Relaxed structures from a DFT study of Cp adsorbed on Si-terminated hexagonal MoSi2(10-11)

They can include metastable forms and reference structures, such as a clean host or a free molecule. Learned potentials proposed many of the starting structures, and made any amorphous part.

A slab (C5H5Mo18Si42), relaxed in rev-vdW-DF2 with the first 27 atoms held:
70
Lattice="10.3614 0 0 -1.1248 10.3002 0 0 0 22.5" pbc="T T F"
Si 4.466 0.665 6
Si 9.451 2.389 6.018
Si 7.545 4.098 6
Si 2.169 5.822 6.018
Si 0.262 7.532 6
Si 5.248 9.255 6.018
Si 1.502 1.751 6.596
Si 4.58 5.184 6.596
Si 7.659 8.617 6.596
Si 7.383 1.099 7.139
Mo 5.476 2.832 7.148
Si 0.1 4.532 7.139
Mo 8.555 6.265 7.148
Si 3.179 7.965 7.139
Mo 1.273 9.699 7.148
Mo 9.818 0.487 7.717
Mo 2.536 3.92 7.717
Mo 5.614 7.354 7.717
Si 3.408 1.566 8.296
Mo 8.417 3.292 8.287
Si 6.487 4.999 8.296
Mo 1.134 6.726 8.287
Si -0.796 8.433 8.296
Mo 4.213 10.159 8.287
Si 0.491 2.657 8.839
Si 3.57 6.09 8.839
Si 6.649 9.524 8.839
Si 4.468 3.805 9.349
Si 1.39 0.37 9.374
Si 6.363 2.104 9.418
Si 9.427 5.523 9.423
Si 7.551 7.242 9.38
Si 2.166 8.957 9.406
Si 1.477 4.903 10.06
Si 4.573 8.329 10.053
Si 8.752 1.509 10.166
Si 4.308 0.796 10.494
Mo 5.433 5.976 10.468
Si 0.078 7.683 10.549
Mo 8.523 9.47 10.523
Mo 2.295 2.518 10.576
Si 7.353 4.221 10.637
Mo 2.512 7.069 11.137
Mo 6.72 0.146 11.174
Mo 9.783 3.662 11.171
Mo 5.221 3.047 11.558
Mo 8.343 6.473 11.594
Mo 1.114 9.857 11.579
Si 0.369 1.283 11.824
Si 3.426 4.732 11.861
Si 6.402 8.043 11.871
Si 0.418 5.893 12.236
Si 3.514 9.226 12.221
Si 7.439 2.297 12.328
Si 3.519 1.529 12.694
Si 1.432 3.699 12.751
Si 6.25 5.141 12.813
Si -0.915 8.476 12.776
Si 7.459 10.059 12.829
Si 4.496 6.846 12.86
C 9.523 3.432 13.6
C 0.269 1.362 13.821
C 8.434 2.389 13.932
H 9.282 4.428 13.988
C 0.476 2.835 14.137
C 9.175 1.055 14.166
H 0.994 0.684 14.282
H 7.811 2.66 14.8
H 9.037 0.654 15.182
H 0.711 3.029 15.199

A slab (C5H5Mo18Si42), relaxed in rev-vdW-DF2 with the first 27 atoms held:
70
Lattice="10.3614 0 0 -1.1248 10.3002 0 0 0 22.5" pbc="T T F"
Si 4.466 0.665 6
Si 9.451 2.389 6.018
Si 7.545 4.098 6
Si 2.169 5.822 6.018
Si 0.262 7.532 6
Si 5.248 9.255 6.018
Si 1.502 1.751 6.596
Si 4.58 5.184 6.596
Si 7.659 8.617 6.596
Si 7.383 1.099 7.139
Mo 5.476 2.832 7.148
Si 0.1 4.532 7.139
Mo 8.555 6.265 7.148
Si 3.179 7.965 7.139
Mo 1.273 9.699 7.148
Mo 9.818 0.487 7.717
Mo 2.536 3.92 7.717
Mo 5.614 7.354 7.717
Si 3.408 1.566 8.296
Mo 8.417 3.292 8.287
Si 6.487 4.999 8.296
Mo 1.134 6.726 8.287
Si -0.796 8.433 8.296
Mo 4.213 10.159 8.287
Si 0.491 2.657 8.839
Si 3.57 6.09 8.839
Si 6.649 9.524 8.839
Si 1.383 0.373 9.383
Si 6.381 2.095 9.433
Si 4.462 3.783 9.373
Si 9.436 5.568 9.396
Si 7.54 7.249 9.377
Si 2.147 8.962 9.414
Si 4.538 8.336 10.034
Si 1.487 4.91 10.056
Si 8.775 1.493 10.177
Si 4.309 0.802 10.504
Mo 5.426 5.968 10.482
Mo 8.516 9.44 10.498
Mo 2.304 2.531 10.571
Si 7.342 4.236 10.622
Si 0.083 7.69 10.56
Mo 9.768 3.722 11.025
Mo 2.503 7.055 11.144
Mo 6.723 0.157 11.199
Mo 5.264 3.036 11.603
Mo 8.346 6.504 11.601
Mo 1.084 9.888 11.602
Si 6.281 7.975 11.767
Si 0.285 1.253 11.916
Si 3.386 4.679 11.854
Si 0.379 5.815 12.23
Si 3.501 9.211 12.224
Si 7.644 2.375 12.346
Si 3.542 1.497 12.713
Si 1.347 3.641 12.73
Si 6.29 5.142 12.83
Si -0.837 8.551 12.806
Si 4.452 6.773 12.899
Si 7.421 9.702 12.874
C 10.111 1.658 13.791
C 8.674 2.24 14.024
C 0.724 2.751 14.328
H 10.247 0.738 14.384
H 8.047 1.508 14.576
H 1.545 2.334 14.931
C 8.896 3.461 14.852
C -0.161 3.715 15.055
H 8.075 4.054 15.256
H 0.234 4.547 15.641

A slab (C5H5Mo18Si42), relaxed in rev-vdW-DF2 with the first 27 atoms held:
70
Lattice="10.3614 0 0 -1.1248 10.3002 0 0 0 22.5" pbc="T T F"
Si 4.466 0.665 6
Si 9.451 2.389 6.018
Si 7.545 4.098 6
Si 2.169 5.822 6.018
Si 0.262 7.532 6
Si 5.248 9.255 6.018
Si 1.502 1.751 6.596
Si 4.58 5.184 6.596
Si 7.659 8.617 6.596
Si 7.383 1.099 7.139
Mo 5.476 2.832 7.148
Si 0.1 4.532 7.139
Mo 8.555 6.265 7.148
Si 3.179 7.965 7.139
Mo 1.273 9.699 7.148
Mo 9.818 0.487 7.717
Mo 2.536 3.92 7.717
Mo 5.614 7.354 7.717
Si 3.408 1.566 8.296
Mo 8.417 3.292 8.287
Si 6.487 4.999 8.296
Mo 1.134 6.726 8.287
Si -0.796 8.433 8.296
Mo 4.213 10.159 8.287
Si 0.491 2.657 8.839
Si 3.57 6.09 8.839
Si 6.649 9.524 8.839
Si 1.388 0.372 9.381
Si 6.372 2.109 9.419
Si 4.464 3.804 9.378
Si 9.443 5.543 9.426
Si 7.545 7.239 9.375
Si 2.153 8.955 9.423
Si 8.769 1.473 10.067
Si 1.488 4.915 10.075
Si 4.564 8.341 10.083
Si 4.294 0.808 10.504
Mo 5.421 5.992 10.482
Mo 8.494 9.42 10.48
Mo 2.341 2.537 10.561
Si 7.347 4.275 10.581
Si 0.073 7.702 10.586
Mo 6.709 0.19 11.168
Mo 9.758 3.635 11.152
Mo 2.501 7.062 11.191
Mo 5.272 3.027 11.603
Mo 8.338 6.488 11.611
Mo 1.062 9.91 11.614
Si 0.278 1.254 11.823
Si 3.43 4.719 11.844
Si 6.463 8.139 11.835
Si 7.676 2.406 12.213
Si 3.462 9.299 12.235
Si 0.359 5.851 12.256
Si 1.401 3.59 12.714
Si 8.75 -0.001 12.832
Si 3.47 1.565 12.766
Si 6.297 5.154 12.828
Si 4.579 6.886 12.848
Si 9.371 8.603 12.821
C 1.666 3.062 14.616
C 2.915 2.238 14.812
C 0.576 2.176 15.033
H 9.883 2.44 14.966
H 3.866 2.717 15.048
H 1.693 4.055 15.093
C 2.498 1.012 15.397
C 1.094 0.966 15.467
H 3.168 0.196 15.666
H 0.506 0.105 15.78

A slab (C5H5Mo18Si42), relaxed in rev-vdW-DF2 with the first 27 atoms held:
70
Lattice="10.3614 0 0 -1.1248 10.3002 0 0 0 22.5" pbc="T T F"
Si 4.466 0.665 6
Si 9.451 2.389 6.018
Si 7.545 4.098 6
Si 2.169 5.822 6.018
Si 0.262 7.532 6
Si 5.248 9.255 6.018
Si 1.502 1.751 6.596
Si 4.58 5.184 6.596
Si 7.659 8.617 6.596
Si 7.383 1.099 7.139
Mo 5.476 2.832 7.148
Si 0.1 4.532 7.139
Mo 8.555 6.265 7.148
Si 3.179 7.965 7.139
Mo 1.273 9.699 7.148
Mo 9.818 0.487 7.717
Mo 2.536 3.92 7.717
Mo 5.614 7.354 7.717
Si 3.408 1.566 8.296
Mo 8.417 3.292 8.287
Si 6.487 4.999 8.296
Mo 1.134 6.726 8.287
Si -0.796 8.433 8.296
Mo 4.213 10.159 8.287
Si 0.491 2.657 8.839
Si 3.57 6.09 8.839
Si 6.649 9.524 8.839
Si 1.387 0.369 9.377
Si 6.364 2.114 9.419
Si 4.465 3.807 9.375
Si 9.437 5.516 9.422
Si 7.548 7.238 9.38
Si 2.17 8.974 9.424
Si 8.766 1.477 10.066
Si 1.491 4.907 10.081
Si 4.564 8.336 10.068
Mo 2.343 2.555 10.48
Mo 5.42 5.986 10.483
Si 0.097 7.671 10.499
Si 4.267 0.84 10.577
Si 7.359 4.263 10.589
Mo 8.489 9.404 10.566
Mo 6.67 0.204 11.139
Mo 9.79 3.619 11.192
Mo 2.51 7.052 11.177
Mo 5.264 3.05 11.607
Mo 8.35 6.468 11.615
Mo 1.067 9.904 11.615
Si 0.334 1.273 11.826
Si 3.397 4.705 11.835
Si 6.434 8.119 11.807
Si 7.644 2.394 12.246
Si 0.402 5.833 12.233
Si 3.473 9.274 12.218
Si 8.656 0.16 12.737
Si -0.701 8.398 12.733
Si 3.244 1.727 12.826
Si 1.508 3.441 12.838
Si 6.298 5.162 12.823
Si 4.584 6.88 12.849
C 7.597 10.051 14.668
H 8.002 7.815 14.851
H 6.524 10 14.917
C 8.387 8.825 14.974
H 9.22 1.896 15.239
C 9.5 0.845 15.289
C -0.845 9.206 15.678
C 0.283 0.329 15.839
H -0.062 8.531 16.023
H 1.08 0.905 16.307

A slab (C5H5Mo18Si42), relaxed in rev-vdW-DF2 with the first 27 atoms held:
70
Lattice="10.3614 0 0 -1.1248 10.3002 0 0 0 22.5" pbc="T T F"
Si 4.466 0.665 6
Si 9.451 2.389 6.018
Si 7.545 4.098 6
Si 2.169 5.822 6.018
Si 0.262 7.532 6
Si 5.248 9.255 6.018
Si 1.502 1.751 6.596
Si 4.58 5.184 6.596
Si 7.659 8.617 6.596
Si 7.383 1.099 7.139
Mo 5.476 2.832 7.148
Si 0.1 4.532 7.139
Mo 8.555 6.265 7.148
Si 3.179 7.965 7.139
Mo 1.273 9.699 7.148
Mo 9.818 0.487 7.717
Mo 2.536 3.92 7.717
Mo 5.614 7.354 7.717
Si 3.408 1.566 8.296
Mo 8.417 3.292 8.287
Si 6.487 4.999 8.296
Mo 1.134 6.726 8.287
Si -0.796 8.433 8.296
Mo 4.213 10.159 8.287
Si 0.491 2.657 8.839
Si 3.57 6.09 8.839
Si 6.649 9.524 8.839
Si 1.393 0.371 9.368
Si 6.359 2.104 9.439
Si 4.467 3.809 9.366
Si 9.434 5.542 9.423
Si 7.545 7.234 9.37
Si 2.162 8.973 9.431
Si 8.761 1.475 10.091
Si 1.48 4.915 10.075
Si 4.565 8.356 10.088
Mo 2.333 2.555 10.476
Mo 5.425 5.995 10.471
Mo 8.505 9.412 10.459
Si 4.282 0.849 10.587
Si 7.348 4.242 10.641
Si 0.066 7.71 10.597
Mo 9.795 3.634 11.148
Mo 6.721 0.191 11.224
Mo 2.498 7.065 11.18
Mo 5.237 3.068 11.584
Mo 8.337 6.484 11.615
Mo 1.049 9.923 11.615
Si 0.302 1.286 11.796
Si 3.378 4.716 11.812
Si 6.465 8.125 11.823
Si 0.38 5.837 12.22
Si 3.45 9.292 12.244
Si 7.617 2.393 12.416
Si 3.223 1.731 12.823
Si 1.479 3.445 12.813
Si 6.253 5.172 12.81
Si 4.536 6.879 12.824
Si 9.379 8.609 12.844
Si 7.633 10.258 12.804
C 7.87 2.571 14.412
H 8.074 3.648 14.514
H 9.975 1.785 14.786
H 5.633 2.49 14.8
C 8.902 1.638 14.902
C 6.609 2.042 14.971
C 8.283 0.632 15.623
C 6.865 0.875 15.643
H 6.123 0.225 16.104
H 7.661 10.08 16.078
